Relaxed structures from a DFT study of Er on Al's site in InAl7N8 (Cm)

They can include metastable forms and reference structures, such as a clean host or a free molecule. Learned potentials proposed many of the starting structures, and made any amorphous part.

A periodic cell (Al27ErIn4N32), relaxed in r2SCAN:
64
Lattice="-5.0701 6.3149 5.4776 5.0701 6.3149 -5.4776 -5.1002 6.3149 -5.4806" pbc="T T T"
Al 0.034 11.022 -8.21
N -0.74 9.495 -7.441
Al -2.635 9.426 -7.323
Er -2.545 12.638 -7.335
N -0.356 12.636 -7.272
Al -2.636 15.848 -7.325
N -2.996 6.32 -5.477
N -3.167 9.488 -5.458
In 0 9.488 -5.488
N 2.107 9.522 -5.5
N -3.167 15.785 -5.459
Al -0.028 6.322 -5.442
N 1.925 6.323 -5.436
Al -5.118 9.478 -5.44
Al -5.117 15.795 -5.441
N -3.042 12.635 -5.256
Al -2.551 7.899 -4.551
Al 2.529 7.957 -4.568
N -0.69 7.792 -4.501
N -5.756 8.008 -4.454
N -5.754 10.93 -4.45
Al -2.553 11.041 -4.459
N -0.665 11.172 -4.459
Al -2.551 14.229 -4.461
N -5.753 14.344 -4.451
N -5.757 17.263 -4.454
N 1.801 4.552 -2.84
Al -0.066 4.71 -2.757
Al -0.068 7.935 -2.758
N 1.798 8.095 -2.844
N -3.136 4.711 -2.74
Al -5.035 7.936 -2.731
N -3.136 7.934 -2.74
Al -5.105 11.037 -2.711
N -3.198 11.024 -2.667
Al -0.017 11.083 -2.715
Al -5.104 14.238 -2.712
N -3.196 14.251 -2.669
N -0.677 6.322 -1.981
N -5.811 9.463 -1.965
N -0.735 12.636 -1.961
N -0.593 3.141 -1.801
Al -2.493 3.17 -1.825
Al -2.613 6.322 -1.834
Al -2.495 9.475 -1.823
N -0.595 9.503 -1.801
Al -7.582 12.637 -1.82
N -5.662 12.638 -1.813
Al -2.618 12.638 -1.818
N -3.091 6.322 0.047
In -0.038 6.322 0.019
N -2.964 9.439 -0.02
In -5.073 9.471 -0.01
In -0.006 12.635 -0.008
Al -5.029 6.322 0.073
Al -2.542 11.005 0.911
Al -7.62 11.058 0.927
Al -2.524 4.742 0.972
N -5.732 7.787 1.02
Al -2.523 7.903 0.971
N -5.759 11.167 0.977
N -3.176 4.801 2.769
N -3.174 7.844 2.769
Al -5.086 7.874 2.765

A periodic cell (Al27ErIn4N32, charge +2), relaxed in r2SCAN:
64
Lattice="-5.0701 6.3149 5.4776 5.0701 6.3149 -5.4776 -5.1002 6.3149 -5.4806" pbc="T T T"
Al 0.104 10.982 -8.168
Er -2.229 12.707 -7.884
N -0.762 9.497 -7.42
N -0.151 12.646 -7.27
Al -2.641 15.878 -7.349
Al -2.641 9.385 -7.15
N -3.133 11.91 -6.108
In -5.055 6.364 -5.466
In -0.027 9.495 -5.452
N 2.069 9.584 -5.516
N -3.172 15.83 -5.466
Al -0.037 6.316 -5.424
N 1.924 6.352 -5.442
N -3.208 9.27 -5.353
Al -5.136 9.434 -5.403
Al -5.116 15.808 -5.436
Al 2.473 8.058 -4.606
Al -2.573 10.873 -4.586
Al -2.504 7.806 -4.49
N -0.657 7.776 -4.481
N -5.742 10.943 -4.469
N -0.721 11.182 -4.452
N -5.696 14.33 -4.461
N -5.828 7.971 -4.376
Al -2.507 14.499 -4.376
N -5.807 17.309 -4.389
N 1.753 8.163 -2.864
N -3.105 4.682 -2.75
N -3.197 11.062 -2.755
Al -0.094 7.931 -2.716
Al -4.952 7.996 -2.714
N -3.108 7.955 -2.725
Al -5.115 11.055 -2.727
Al -0.017 11.099 -2.717
Al -5.132 14.233 -2.692
N -3.22 14.244 -2.7
Al -0.185 4.763 -2.572
N 1.61 4.725 -1.95
N -0.825 6.383 -1.938
N -5.804 9.48 -1.947
Al -2.481 9.488 -1.885
Al -2.595 12.649 -1.889
N -0.721 12.642 -1.927
N -0.644 3.093 -1.768
Al -2.507 3.175 -1.803
Al -2.725 6.344 -1.778
N -0.599 9.545 -1.773
N -5.665 12.64 -1.799
Al -7.587 12.65 -1.824
In 0.019 6.322 -0.044
N -2.97 9.432 -0.043
In -5.08 9.459 0
N -8.033 12.59 0.009
Al -5.047 6.303 0.077
N -3.125 6.353 0.11
Al -2.441 11.038 0.543
Al -2.514 4.789 0.971
N -5.805 7.763 1.013
Al -2.49 7.897 0.974
Al -7.549 11.08 0.959
N -5.657 11.148 1.07
N -3.177 4.831 2.762
Al -5.093 7.878 2.782
N -3.176 7.914 2.763

A periodic cell (Al27ErIn4N32, charge -2), relaxed in r2SCAN:
64
Lattice="-5.0701 6.3149 5.4776 5.0701 6.3149 -5.4776 -5.1002 6.3149 -5.4806" pbc="T T T"
Al -0.022 10.992 -8.238
N -0.754 9.465 -7.455
Al -2.641 9.426 -7.331
Er -2.656 12.63 -7.27
N -0.347 12.63 -7.308
Al -2.641 15.834 -7.33
N -2.991 6.315 -5.468
In 5.069 6.315 -5.478
Al -5.105 9.547 -5.459
N -3.146 9.485 -5.457
In 0.03 9.467 -5.515
N 2.128 9.532 -5.51
Al -5.105 15.713 -5.459
N -3.146 15.775 -5.457
Al -0.025 6.314 -5.436
N 1.934 6.315 -5.45
Al -0.092 12.63 -5.38
N -2.672 12.631 -5.121
Al 2.537 7.962 -4.587
N -0.663 7.801 -4.52
Al -2.529 7.889 -4.53
N -5.753 8.034 -4.501
N -5.752 10.997 -4.467
N -5.751 14.262 -4.469
N -5.753 17.226 -4.501
Al -2.479 11.006 -4.419
N -0.591 11.091 -4.42
Al -2.479 14.254 -4.419
N 1.809 4.526 -2.886
N 1.809 8.103 -2.885
N -3.227 4.639 -2.769
Al -5.092 7.953 -2.76
N -3.228 7.992 -2.77
Al -0.085 4.78 -2.711
Al -0.085 7.852 -2.713
Al -5.103 11.051 -2.74
Al 0.017 11.054 -2.694
Al -5.103 14.208 -2.741
N -3.193 11.014 -2.65
N -3.193 14.247 -2.649
N -1.052 6.317 -2.239
N -5.825 9.48 -1.977
N -0.71 12.63 -1.963
Al -2.826 6.316 -1.878
N -0.594 3.147 -1.809
Al -2.493 3.177 -1.83
Al -2.493 9.454 -1.831
N -0.595 9.483 -1.809
Al -7.567 12.63 -1.808
N -5.653 12.63 -1.804
Al -2.6 12.63 -1.831
In 0.081 6.313 -0.214
N -3.19 6.315 0.044
N -2.942 9.413 -0.033
In -5.039 9.48 -0.038
Al -2.522 4.779 0.948
Al -2.522 7.852 0.947
Al -2.533 10.983 0.89
Al -7.599 11.056 0.948
N -5.734 11.144 0.96
N -5.661 7.855 1.058
N -3.153 4.8 2.78
N -3.152 7.83 2.779
Al -5.053 7.89 2.783

A periodic cell (Al27ErIn4N32, charge -1, atomic moments summing to 0.6 μB), relaxed in r2SCAN:
64
Lattice="-5.0701 6.3149 5.4776 5.0701 6.3149 -5.4776 -5.1002 6.3149 -5.4806" pbc="T T T"
Al -0.003 11.012 -8.226
N -0.743 9.473 -7.455
Al -2.634 9.424 -7.338
Er -2.616 12.63 -7.291
N -0.378 12.63 -7.288
Al -2.634 15.836 -7.338
N -2.993 6.315 -5.48
Al -5.109 9.519 -5.456
N -3.152 9.486 -5.464
In 0.015 9.476 -5.509
N 2.118 9.526 -5.504
Al -5.109 15.741 -5.456
N -3.152 15.775 -5.464
Al -0.029 6.315 -5.445
N 1.93 6.315 -5.448
N -2.897 12.63 -5.135
Al -2.546 7.895 -4.551
Al 2.536 7.955 -4.579
N -0.682 7.797 -4.519
N -5.75 8.021 -4.487
N -5.753 10.97 -4.467
N -0.626 11.136 -4.451
N -5.752 14.29 -4.467
N -5.75 17.239 -4.487
Al -2.514 11.023 -4.431
Al -2.514 14.237 -4.431
N 1.804 4.536 -2.871
N 1.804 8.094 -2.87
N -3.186 4.681 -2.758
N -3.187 7.949 -2.759
Al -0.073 4.725 -2.749
Al -5.073 7.933 -2.749
Al -0.074 7.905 -2.749
Al -5.099 11.042 -2.736
N -3.192 11.004 -2.653
Al -0.001 11.07 -2.712
Al -5.099 14.218 -2.737
N -3.192 14.256 -2.653
N -0.866 6.315 -2.123
N -5.813 9.472 -1.978
N -0.723 12.63 -1.964
Al -2.705 6.315 -1.865
N -0.598 3.135 -1.814
Al -2.497 3.175 -1.826
Al -2.497 9.455 -1.826
N -0.598 9.495 -1.814
Al -7.572 12.63 -1.822
N -5.655 12.63 -1.815
Al -2.611 12.63 -1.831
In 0.052 6.315 -0.112
N -3.138 6.315 0.032
N -2.952 9.42 -0.027
In -5.055 9.47 -0.032
In -0.002 12.63 -0.004
Al -5.074 6.315 0.067
Al -7.616 11.05 0.927
Al -2.534 10.99 0.899
Al -2.517 4.761 0.956
N -5.696 7.81 1.027
Al -2.517 7.87 0.955
N -5.752 11.149 0.959
N -3.164 4.798 2.77
N -3.163 7.832 2.77
Al -5.071 7.876 2.765

A periodic cell (Al27ErIn4N32), relaxed in r2SCAN:
64
Lattice="-5.0701 6.3149 5.4776 5.0701 6.3149 -5.4776 -5.1002 6.3149 -5.4806" pbc="T T T"
Al -0.034 11.037 -8.199
Al -2.642 9.525 -7.358
N -0.746 9.472 -7.449
Al -2.522 12.627 -7.292
N -0.616 12.606 -7.275
Al -2.634 15.794 -7.288
N -3.267 9.7 -5.588
In 0.032 9.491 -5.511
N 2.148 9.464 -5.487
In -5.088 12.632 -5.483
N -2.984 12.676 -5.47
Al -0.038 12.623 -5.43
Al -5.12 15.775 -5.429
N -3.18 15.75 -5.442
N -0.474 7.767 -4.471
Er -2.623 7.919 -4.509
Al 2.558 7.891 -4.52
N -5.681 8.016 -4.46
N -5.774 10.958 -4.456
Al -2.566 11.109 -4.545
N -0.688 11.148 -4.472
Al -2.545 14.214 -4.517
N -5.77 14.312 -4.463
N -5.75 17.247 -4.458
N -3.189 4.726 -2.71
Al -0.028 4.766 -2.738
N 1.882 4.798 -2.747
Al -5.15 7.91 -2.654
Al 0.038 7.871 -2.702
N 1.945 7.878 -2.698
Al -5.102 11.027 -2.726
N -3.184 11.016 -2.718
Al -0.029 11.053 -2.734
Al -5.114 14.221 -2.726
N -3.199 14.224 -2.717
N -3.28 7.915 -2.438
N -0.732 6.324 -1.963
N -0.727 12.626 -1.997
N -0.601 3.161 -1.851
N -5.831 9.495 -1.947
Al -7.587 12.581 -1.88
Al -2.505 3.152 -1.846
Al -2.621 6.298 -1.751
N -0.581 9.463 -1.806
N -5.658 12.623 -1.821
Al -2.605 12.628 -1.85
Al -2.506 9.485 -1.748
N -8.096 12.436 -0.111
Al -0.065 3.213 -0.003
In -5.066 9.47 -0.008
Al -5.045 12.604 0.017
N -3.096 12.62 0.003
In -0.027 12.601 -0.039
N -3.163 6.288 0.08
N -2.96 9.49 0.068
Al -7.622 10.995 0.944
Al -2.537 4.717 0.963
N -5.737 7.782 1.009
Al -2.543 7.889 0.971
Al -2.519 11.065 0.964
N -5.745 11.166 1
N -3.195 4.718 2.735
Al -5.086 7.878 2.748
N -3.172 7.875 2.782

A periodic cell (Al27ErIn4N32, charge +2), relaxed in r2SCAN:
64
Lattice="-5.0701 6.3149 5.4776 5.0701 6.3149 -5.4776 -5.1002 6.3149 -5.4806" pbc="T T T"
Al -0.058 11.031 -8.192
Al -2.662 9.391 -7.467
N -0.771 9.452 -7.477
Al -2.49 12.59 -7.257
N -0.609 12.568 -7.248
N -3.21 7.206 -5.863
N -3.392 8.808 -5.789
In 0.048 9.517 -5.57
N 2.146 9.478 -5.459
N -3.02 12.6 -5.451
N -3.199 15.776 -5.431
N -0.115 7.787 -4.451
Al 2.396 7.863 -4.468
N -5.701 10.879 -4.486
Al -2.57 14.188 -4.524
N -5.741 14.297 -4.511
N -5.695 17.269 -4.475
N -5.872 7.963 -4.388
N -0.651 11.129 -4.446
Al -2.446 11.304 -4.332
Er -2.245 7.883 -4.157
Al -5.107 14.215 -2.76
N -3.216 4.713 -2.664
Al -0.047 4.785 -2.728
N 1.874 4.763 -2.7
Al -5.111 11.022 -2.727
N -3.187 11.012 -2.687
Al 0.011 11.061 -2.689
N -3.196 14.214 -2.714
Al -5.2 7.905 -2.641
Al 0.167 7.885 -2.623
N 2.005 7.874 -2.568
N -3.348 7.913 -2.325
N -0.775 6.365 -2.008
N -0.715 12.63 -1.987
Al -7.597 12.769 -1.987
N -0.626 3.159 -1.885
N -5.807 9.518 -1.913
Al -2.505 3.119 -1.793
Al -7.648 9.508 -1.777
N -0.599 9.456 -1.826
N -5.68 12.639 -1.841
Al -2.576 12.641 -1.798
Al -2.665 6.283 -1.698
Al -2.534 9.499 -1.7
In -0.038 0.05 0.004
Al -0.169 3.027 0.003
Al -5.075 6.309 0.043
In -0.032 6.267 -0.032
In -5.051 9.484 0.011
Al -0.04 9.467 0.032
Al -4.995 12.61 -0.035
N -3.091 12.562 0.006
N -3.142 6.244 0.098
N -2.957 9.53 0.081
Al -2.517 7.89 0.862
Al -2.498 4.699 1
N -5.776 7.779 0.968
Al -2.488 11.069 0.985
N -5.838 11.244 0.98
Al -7.586 10.755 1.144
N -3.209 7.897 2.541
Al -5.093 7.873 2.699
N -3.155 4.775 2.824

A periodic cell (Al27ErIn4N32, charge -2), relaxed in r2SCAN:
64
Lattice="-5.0701 6.3149 5.4776 5.0701 6.3149 -5.4776 -5.1002 6.3149 -5.4806" pbc="T T T"
Al -0.029 11.074 -8.244
N -0.729 9.488 -7.479
Al -2.623 9.518 -7.357
Al -2.517 12.642 -7.273
N -0.615 12.615 -7.254
Al -2.628 15.815 -7.276
N -3.259 9.702 -5.586
In -5.014 6.427 -5.488
In -0.015 9.472 -5.517
N 2.078 9.487 -5.504
In -5.086 12.634 -5.46
N -2.983 12.675 -5.451
Al -0.027 12.617 -5.419
Al -5.122 15.839 -5.442
N -3.173 15.762 -5.43
Er -2.695 7.838 -4.567
Al 2.417 7.883 -4.516
N -5.778 10.942 -4.489
Al -2.552 11.1 -4.539
N -0.677 11.148 -4.474
Al -2.521 14.216 -4.51
N -5.744 14.353 -4.503
N -5.774 17.301 -4.489
N -0.458 7.787 -4.437
N -5.921 8.105 -4.358
Al -5.08 11.013 -2.769
Al -5.066 14.258 -2.779
N -3.173 4.733 -2.725
Al 0.029 4.734 -2.658
N 1.927 4.804 -2.717
Al -5.191 7.922 -2.667
Al 0.018 7.872 -2.686
N -3.178 10.995 -2.734
Al -0.048 11.071 -2.716
N -3.168 14.254 -2.728
N 1.903 7.882 -2.638
N -3.296 7.915 -2.44
N -5.544 12.645 -2.013
N -0.8 12.6 -1.983
N -0.729 6.308 -1.937
N -5.822 9.523 -1.909
Al -7.491 12.582 -1.933
N -0.6 3.141 -1.805
Al -2.501 3.162 -1.832
Al -2.623 6.303 -1.761
Al -2.502 9.481 -1.767
N -0.583 9.47 -1.808
Al -2.661 12.626 -1.811
N -7.29 12.341 -0.177
Al -0.087 3.132 0.03
In -5.012 9.419 0.003
Al -5.333 12.543 -0.002
N -3.218 12.615 0.003
N -3.15 6.298 0.077
N -2.926 9.496 0.051
Al -2.545 11.113 0.939
Al -2.544 4.704 0.953
N -5.715 7.759 1.037
Al -2.513 7.908 0.958
Al -7.495 10.958 0.954
N -5.612 11.013 1.122
N -3.201 4.73 2.728
Al -5.081 7.839 2.813
N -3.146 7.877 2.755

A periodic cell (Al27ErIn4N32, charge +1, atomic moments summing to 0.6 μB), relaxed in r2SCAN:
64
Lattice="-5.0701 6.3149 5.4776 5.0701 6.3149 -5.4776 -5.1002 6.3149 -5.4806" pbc="T T T"
Al -0.049 11.041 -8.192
N -0.758 9.47 -7.474
Al -2.657 9.472 -7.439
Al -2.503 12.6 -7.282
N -0.608 12.587 -7.256
Al -2.592 15.817 -7.26
N -3.187 7.624 -5.86
N -3.27 9.364 -5.633
In -4.986 6.385 -5.474
In -0.021 9.472 -5.522
N -3.002 12.501 -5.466
N 2.111 9.483 -5.445
Al -0.07 12.597 -5.404
N -3.213 15.645 -5.45
Al 2.475 7.874 -4.494
N -5.761 10.919 -4.457
Al -2.556 10.932 -4.512
Al -2.571 14.087 -4.528
N -5.757 14.295 -4.5
N -5.68 17.277 -4.483
N -0.222 7.746 -4.441
N -5.812 7.987 -4.408
N -0.691 11.112 -4.44
Er -2.221 7.123 -4.107
N 1.87 4.797 -2.769
Al -5.105 14.229 -2.752
N -3.189 4.727 -2.675
Al -0.051 4.781 -2.728
Al -5.162 7.917 -2.655
Al -5.115 11.039 -2.717
N -3.194 11.002 -2.725
Al -0.01 11.072 -2.698
N -3.191 14.203 -2.716
Al 0.135 7.913 -2.638
N 1.99 7.883 -2.618
N -3.298 7.88 -2.384
N -0.787 6.357 -1.982
N -0.677 12.644 -1.956
N -0.616 3.169 -1.85
N -5.807 9.516 -1.91
Al -2.55 12.601 -1.853
Al -7.616 12.862 -1.915
Al -2.508 3.115 -1.779
Al -2.518 9.473 -1.79
N -0.58 9.471 -1.813
N -5.691 12.661 -1.818
Al -2.684 6.266 -1.598
Al -4.943 12.608 -0.052
Al -0.112 3.104 0.032
In -0.003 6.274 -0.011
In -5.047 9.478 0.019
N -2.946 9.533 0.023
Al -0.046 9.454 0.026
N -3.067 12.587 -0.022
N -3.193 6.261 0.152
Al -2.529 7.916 0.874
Al -2.468 11.078 0.939
Al -2.539 4.712 1.038
N -5.78 7.782 0.987
Al -7.674 10.701 1.049
N -5.874 11.246 0.98
N -3.215 7.973 2.55
Al -5.093 7.892 2.718
N -3.166 4.815 2.865

A periodic cell (Al27ErIn4N32), relaxed in r2SCAN:
64
Lattice="-5.0701 6.3149 5.4776 5.0701 6.3149 -5.4776 -5.1002 6.3149 -5.4806" pbc="T T T"
Al -0.038 10.981 -8.186
N -0.752 9.43 -7.459
Al -2.628 9.46 -7.322
Al -2.558 12.568 -7.264
Al -2.692 15.841 -7.27
N -0.679 12.405 -7.16
N -2.955 6.323 -5.478
Al -0.033 6.315 -5.461
N -3.164 9.468 -5.463
In -0.03 9.5 -5.513
N 2.072 9.501 -5.491
In -5.105 12.633 -5.465
N -3.008 12.627 -5.439
Al -0.041 12.578 -5.394
Al -5.121 15.791 -5.416
N -3.191 15.793 -5.416
Al 2.477 7.899 -4.582
N -0.607 7.79 -4.48
Al -2.481 7.897 -4.54
N -5.754 10.922 -4.463
Al -2.567 11.045 -4.511
Al -2.553 14.207 -4.522
N -5.769 14.324 -4.464
N -5.754 17.271 -4.457
N -0.7 11.132 -4.425
N -3.188 4.731 -2.715
N 1.884 4.733 -2.726
Al -0.013 4.758 -2.74
Er -5.168 7.914 -2.706
N -2.985 7.918 -2.718
Al 0.001 7.878 -2.721
N 1.959 7.873 -2.705
N -3.198 11.027 -2.702
Al -5.113 11.101 -2.715
Al -0.023 11.073 -2.717
Al -5.096 14.226 -2.734
N -3.185 14.231 -2.714
N -0.67 6.307 -1.952
N -0.733 12.629 -1.983
N -0.591 3.176 -1.866
Al -2.505 3.166 -1.834
Al -2.55 6.304 -1.82
Al -2.443 9.488 -1.818
N -0.527 9.483 -1.789
N -5.919 9.705 -1.843
Al -7.583 12.639 -1.84
Al -2.611 12.632 -1.831
N -5.669 12.677 -1.824
Al -0.02 3.181 -0.036
N -3.148 6.313 0.025
In -5.06 9.498 0.032
N -2.947 9.476 0.003
N -3.169 12.61 0.01
N -0.746 1.702 0.775
Al -2.538 4.731 0.958
N -5.742 7.776 0.993
Al -2.543 7.894 0.955
Al -7.616 11.059 0.958
Al -2.531 11.057 0.955
N -5.746 11.189 1.017
Al -5.103 7.877 2.744
N -3.201 4.784 2.752
N -3.193 7.873 2.757
In -5.036 6.294 5.429

A periodic cell (Al27ErIn4N32, charge +2), relaxed in r2SCAN:
64
Lattice="-5.0701 6.3149 5.4776 5.0701 6.3149 -5.4776 -5.1002 6.3149 -5.4806" pbc="T T T"
Al -0.034 10.994 -8.203
N -0.702 9.426 -7.527
Al -2.563 9.472 -7.433
Al -2.638 12.452 -7.181
Al -2.766 15.929 -7.189
N -0.716 12.392 -7.123
N -2.864 9.628 -5.582
In -0.14 9.654 -5.574
In -4.873 6.303 -5.452
N 2.039 9.422 -5.438
Al -4.769 9.558 -5.422
N -3.092 12.65 -5.409
Al -0.036 12.631 -5.374
N -3.27 15.801 -5.392
Al -2.429 7.92 -4.717
Al 1.627 7.841 -4.58
N -0.435 7.808 -4.492
N -5.747 10.822 -4.452
Al -2.504 11.139 -4.489
Al -2.591 14.222 -4.503
N -5.787 14.314 -4.465
N -5.786 17.344 -4.462
N -0.663 11.218 -4.365
N -4.351 8.054 -4.205
N -3.247 7.936 -2.979
N 1.843 4.727 -2.755
Er -5.873 7.901 -2.8
Al -5.054 14.211 -2.754
N -3.197 4.681 -2.709
Al -0.054 4.732 -2.689
N 1.928 7.856 -2.673
Al -5.104 11.068 -2.71
N -3.198 11.059 -2.722
Al -0.039 11.098 -2.664
N -3.155 14.224 -2.689
Al -0.076 7.883 -2.626
N -0.793 6.324 -1.958
Al -2.693 6.273 -1.876
Al -2.554 9.521 -1.878
Al -7.548 12.629 -1.925
N -5.655 12.66 -1.893
Al -2.477 3.12 -1.766
N -0.623 9.477 -1.802
N -5.967 9.723 -1.788
Al -2.611 12.643 -1.789
N -0.704 12.661 -1.834
N -0.528 3.131 -1.69
N -7.813 12.564 -0.076
N -3.162 6.298 -0.004
In -0.101 6.287 0.027
In -5.056 9.441 0.042
N -2.957 9.453 -0.041
Al -5.259 12.513 -0.04
N -3.267 12.561 -0.006
Al -0.099 9.485 0.075
Al -2.549 7.879 0.93
Al -2.575 11.068 0.923
Al -2.547 4.674 0.955
N -5.776 7.781 1.05
Al -7.591 11.003 0.977
N -5.745 11.105 1.069
N -3.226 4.781 2.743
N -3.186 7.873 2.733
Al -5.094 7.88 2.791

A periodic cell (Al27ErIn4N32, charge -2), relaxed in r2SCAN:
64
Lattice="-5.0701 6.3149 5.4776 5.0701 6.3149 -5.4776 -5.1002 6.3149 -5.4806" pbc="T T T"
Al 0.013 11.019 -8.142
N -0.735 9.452 -7.447
Al -2.616 9.469 -7.332
Al -2.555 12.581 -7.264
Al -2.834 15.862 -7.273
N -0.683 12.427 -7.142
N 1.91 6.303 -5.458
N -3.149 9.472 -5.471
In -0.023 9.517 -5.49
N 2.075 9.505 -5.48
N -3.032 12.629 -5.454
N -3.315 15.795 -5.417
N -5.823 8.046 -4.698
Al -2.455 7.881 -4.565
Al 2.506 7.906 -4.578
N -0.587 7.767 -4.522
N -5.745 10.939 -4.488
Al -2.566 11.067 -4.519
N -0.702 11.174 -4.459
Al -2.635 14.235 -4.52
N -5.721 14.246 -4.406
N -5.658 17.406 -4.373
Al -0.006 4.731 -2.785
N -2.935 7.897 -2.772
Al -0.004 7.869 -2.757
N -3.144 4.721 -2.709
N 1.895 4.739 -2.726
N 1.936 7.852 -2.726
N -3.214 11.032 -2.716
Al -5.156 11.099 -2.711
Al -0.056 11.093 -2.743
Al -5.084 14.225 -2.702
N -3.197 14.237 -2.671
Er -5.165 7.995 -2.61
N -0.661 6.29 -1.992
N -0.501 9.478 -1.892
N -6.132 9.786 -1.929
Al -7.585 12.637 -1.863
N -0.739 12.626 -1.946
Al -2.491 3.165 -1.821
N -0.58 3.186 -1.848
Al -2.536 6.312 -1.841
Al -2.482 9.466 -1.795
Al -2.613 12.626 -1.822
N -5.671 12.682 -1.818
In -4.955 9.361 -0.118
Al -0.009 3.191 -0.029
N -3.117 6.316 0.016
In -0.012 6.317 -0.022
N -7.988 12.625 -0.023
Al -5.098 12.577 0.009
In -10.087 12.664 -0.041
Al -5.112 6.37 0.088
Al -0.278 9.508 0.081
N -2.348 9.555 0.05
Al -2.51 7.92 0.934
Al -7.605 11.005 0.916
Al -2.531 4.74 0.96
N -5.715 11.092 0.963
Al -2.432 11.12 0.986
N -5.874 7.766 1.081
N -3.26 4.837 2.714
Al -5.129 7.883 2.746
N -3.199 7.892 2.746

A periodic cell (Al27ErIn4N32, charge -1, atomic moments summing to 0.6 μB), relaxed in r2SCAN:
64
Lattice="-5.0701 6.3149 5.4776 5.0701 6.3149 -5.4776 -5.1002 6.3149 -5.4806" pbc="T T T"
Al -0.026 10.99 -8.184
N -0.743 9.44 -7.453
Al -2.62 9.472 -7.325
Al -2.562 12.573 -7.268
Al -2.723 15.86 -7.282
N -0.701 12.39 -7.175
N 1.909 6.31 -5.461
N -3.151 9.478 -5.466
In -0.022 9.526 -5.505
N 2.076 9.51 -5.486
N -3.022 12.64 -5.446
N -3.221 15.794 -5.425
Al -2.464 7.897 -4.554
Al 2.499 7.91 -4.583
N -0.593 7.787 -4.51
N -5.742 10.949 -4.484
Al -2.554 11.066 -4.52
N -0.686 11.178 -4.451
Al -2.583 14.22 -4.506
N -5.751 14.321 -4.46
N -5.73 17.296 -4.445
Al -0.009 4.74 -2.774
N -3.171 4.733 -2.723
N 1.884 4.739 -2.725
Er -5.156 7.935 -2.655
N -2.943 7.92 -2.748
Al -0.003 7.879 -2.745
N 1.948 7.875 -2.713
N -3.195 11.034 -2.707
Al -5.122 11.118 -2.729
Al -0.035 11.095 -2.733
Al -5.096 14.234 -2.726
N -3.198 14.239 -2.69
N -0.661 6.299 -1.986
N -5.997 9.773 -1.901
N -0.729 12.626 -1.944
Al -2.498 3.173 -1.828
N -0.585 3.19 -1.848
Al -2.539 6.315 -1.832
Al -2.446 9.483 -1.809
N -0.519 9.49 -1.817
Al -7.58 12.639 -1.848
Al -2.606 12.636 -1.821
N -5.666 12.69 -1.834
In -5.011 9.372 -0.053
Al -0.013 3.193 -0.026
N -3.111 6.316 0.025
In -0.012 6.33 -0.015
N -2.835 9.519 0.032
In -10.112 12.629 -0.024
N -8.003 12.632 -0.007
Al -5.095 12.605 0.008
Al -5.101 6.366 0.055
Al -0.055 9.492 0.057
N -0.732 1.72 0.769
Al -7.584 11.036 0.935
Al -2.529 4.741 0.958
Al -2.528 7.91 0.951
N -5.707 11.118 0.968
Al -2.51 11.083 0.966
N -5.815 7.769 1.097
N -3.226 4.807 2.737
Al -5.109 7.882 2.778
N -3.19 7.883 2.76

A periodic cell (Al27ErIn4N32, charge +1, atomic moments summing to 0.8 μB), relaxed in r2SCAN:
64
Lattice="-5.0701 6.3149 5.4776 5.0701 6.3149 -5.4776 -5.1002 6.3149 -5.4806" pbc="T T T"
Al -0.036 10.964 -8.181
N -0.755 9.423 -7.436
Al -2.634 9.455 -7.314
Al -2.575 12.554 -7.26
Al -2.714 15.854 -7.259
N -0.687 12.385 -7.149
N -2.969 6.323 -5.47
Al -0.034 6.321 -5.463
N 1.896 6.297 -5.461
N -3.17 9.467 -5.456
In -0.033 9.49 -5.499
N 2.064 9.495 -5.483
N -3.018 12.617 -5.434
Al -0.034 12.569 -5.382
Al -5.129 15.785 -5.413
N -3.196 15.791 -5.412
Al 2.472 7.896 -4.586
N -0.618 7.783 -4.461
Al -2.502 7.894 -4.527
Al -2.57 11.036 -4.504
Al -2.565 14.206 -4.515
N -5.77 14.313 -4.459
N -5.759 10.908 -4.447
N -0.7 11.121 -4.413
N -5.758 17.269 -4.449
N -3.192 4.729 -2.708
N 1.877 4.729 -2.724
Al -0.018 4.754 -2.732
Er -5.217 7.914 -2.687
N -3.016 7.916 -2.708
Al 0.008 7.88 -2.708
N 1.978 7.875 -2.697
N -3.198 11.025 -2.696
Al -5.102 11.125 -2.706
Al -0.027 11.069 -2.703
Al -5.099 14.224 -2.726
N -3.191 14.228 -2.711
N -0.738 12.632 -1.973
N -0.599 3.176 -1.864
N -0.674 6.309 -1.944
Al -2.514 3.162 -1.831
Al -2.56 6.306 -1.817
Al -2.452 9.481 -1.811
N -0.533 9.477 -1.785
N -5.924 9.742 -1.812
Al -7.595 12.647 -1.831
Al -2.617 12.632 -1.825
N -5.679 12.68 -1.816
Al -0.015 3.178 -0.044
N -3.152 6.31 0.031
In -0.017 6.312 0.017
N -2.957 9.473 0.011
In -5.055 9.493 0.06
N -0.744 1.701 0.772
Al -2.554 4.728 0.965
N -5.75 7.772 0.992
Al -2.544 7.89 0.963
Al -7.632 11.06 0.963
Al -2.535 11.057 0.958
N -5.755 11.192 1.015
Al -5.105 7.877 2.75
N -3.206 4.787 2.761
N -3.198 7.876 2.759
In -5.04 6.284 5.435
